Relaxed crystal structures

Ba2RuO4 (I4/mmm), relaxed in r2SCAN+rVV10:
{"group": "I4/mmm", "cell": {"a": 3.983, "c": 13.336}, "sites": [["Ba", "4e", 0, 0, 0.3543], ["Ru", "2a", 0, 0, 0], ["O", "4c", 0, 0.5, 0], ["O", "4e", 0, 0, 0.1538]]}

Ba2NbO4 (I4/mmm), no spin, relaxed in r2SCAN+rVV10:
{"group": "I4/mmm", "cell": {"a": 4.088, "c": 13.336}, "sites": [["Ba", "4e", 0, 0, 0.3534], ["Nb", "2a", 0, 0, 0], ["O", "4c", 0, 0.5, 0], ["O", "4e", 0, 0, 0.154]]}

Ba2Sr2Nb3O10 (I4/mmm), relaxed in r2SCAN+rVV10:
{"group": "I4/mmm", "cell": {"a": 4.07, "c": 28.811}, "sites": [["Ba", "4e", 0, 0, 0.4301], ["Sr", "4e", 0, 0, 0.2964], ["Nb", "2a", 0, 0, 0], ["Nb", "4e", 0, 0, 0.1425], ["O", "4c", 0, 0.5, 0], ["O", "4e", 0, 0, 0.0721], ["O", "8g", 0, 0.5, 0.1431], ["O", "4e", 0, 0, 0.2126]]}

Ba2Sr2Mo3O10 (I4/mmm), relaxed in r2SCAN+rVV10:
{"group": "I4/mmm", "cell": {"a": 4.001, "c": 28.867}, "sites": [["Ba", "4e", 0, 0, 0.4295], ["Sr", "4e", 0, 0, 0.2957], ["Mo", "2a", 0, 0, 0], ["Mo", "4e", 0, 0, 0.142], ["O", "4c", 0, 0.5, 0], ["O", "4e", 0, 0, 0.0703], ["O", "8g", 0, 0.5, 0.1424], ["O", "4e", 0, 0, 0.2122]]}

Ba2OsO4 (I4/mmm), relaxed in r2SCAN+rVV10:
{"group": "I4/mmm", "cell": {"a": 3.989, "c": 13.358}, "sites": [["Ba", "4e", 0, 0, 0.3537], ["Os", "2a", 0, 0, 0], ["O", "4c", 0, 0.5, 0], ["O", "4e", 0, 0, 0.1542]]}

Ba2Nb4O7 (I4/mmm), relaxed in r2SCAN+rVV10:
{"group": "I4/mmm", "cell": {"a": 4.178, "c": 21.421}, "sites": [["Ba", "4e", 0, 0, 0.314], ["Nb", "4c", 0, 0.5, 0], ["Nb", "4e", 0, 0, 0.095], ["O", "2b", 0, 0, 0.5], ["O", "8g", 0, 0.5, 0.0986], ["O", "4e", 0, 0, 0.1925]]}

Ba3Nb8O13 (I4/mmm), relaxed in r2SCAN+rVV10:
{"group": "I4/mmm", "cell": {"a": 4.181, "c": 37.784}, "sites": [["Ba", "2b", 0, 0, 0.5], ["Ba", "4e", 0, 0, 0.2862], ["Nb", "4e", 0, 0, 0.0549], ["Nb", "8g", 0, 0.5, 0.1083], ["Nb", "4e", 0, 0, 0.1621], ["O", "2a", 0, 0, 0], ["O", "8g", 0, 0.5, 0.0525], ["O", "4e", 0, 0, 0.3917], ["O", "8g", 0, 0.5, 0.1642], ["O", "4e", 0, 0, 0.2174]]}

Ba3Nb8O13 (Cmmm), relaxed in r2SCAN+rVV10:
{"group": "Cmmm", "cell": {"a": 4.18, "b": 36.556, "c": 4.197}, "sites": [["Ba", "2c", 0.5, 0, 0.5], ["Ba", "4j", 0, 0.3883, 0.5], ["Nb", "4i", 0, 0.0554, 0], ["Nb", "4i", 0, 0.1673, 0], ["Nb", "4j", 0, 0.221, 0.5], ["Nb", "4i", 0, 0.2783, 0], ["O", "2a", 0, 0, 0], ["O", "4j", 0, 0.0547, 0.5], ["O", "4i", 0, 0.4453, 0], ["O", "4i", 0, 0.109, 0], ["O", "4j", 0, 0.1634, 0.5], ["O", "4i", 0, 0.3361, 0], ["O", "4j", 0, 0.2831, 0.5]]}

Ba3Nb8O13 (Pmmm), relaxed in r2SCAN+rVV10:
{"group": "Pmmm", "cell": {"a": 4.178, "b": 4.191, "c": 36.768}, "sites": [["Nb", "1a", 0, 0, 0], ["Nb", "1f", 0.5, 0.5, 0], ["O", "1e", 0, 0.5, 0], ["Nb", "2r", 0, 0.5, 0.0604], ["Nb", "2s", 0.5, 0, 0.0579], ["O", "2t", 0.5, 0.5, 0.0608], ["Nb", "2q", 0, 0, 0.1127], ["O", "2r", 0, 0.5, 0.1168], ["O", "2s", 0.5, 0, 0.116], ["Ba", "2t", 0.5, 0.5, 0.1687], ["O", "2q", 0, 0, 0.1709], ["Nb", "2q", 0, 0, 0.2243], ["O", "2r", 0, 0.5, 0.225], ["O", "2s", 0.5, 0, 0.225], ["Ba", "2t", 0.5, 0.5, 0.2795], ["O", "2q", 0, 0, 0.2795], ["Nb", "2q", 0, 0, 0.3346], ["O", "2r", 0, 0.5, 0.3339], ["O", "2s", 0.5, 0, 0.3339], ["Ba", "2t", 0.5, 0.5, 0.3904], ["O", "2q", 0, 0, 0.3879], ["Nb", "2q", 0, 0, 0.446], ["O", "2r", 0, 0.5, 0.4426], ["O", "2s", 0.5, 0, 0.4425], ["Nb", "1g", 0, 0.5, 0.5], ["Nb", "1d", 0.5, 0, 0.5], ["O", "1h", 0.5, 0.5, 0.5]]}
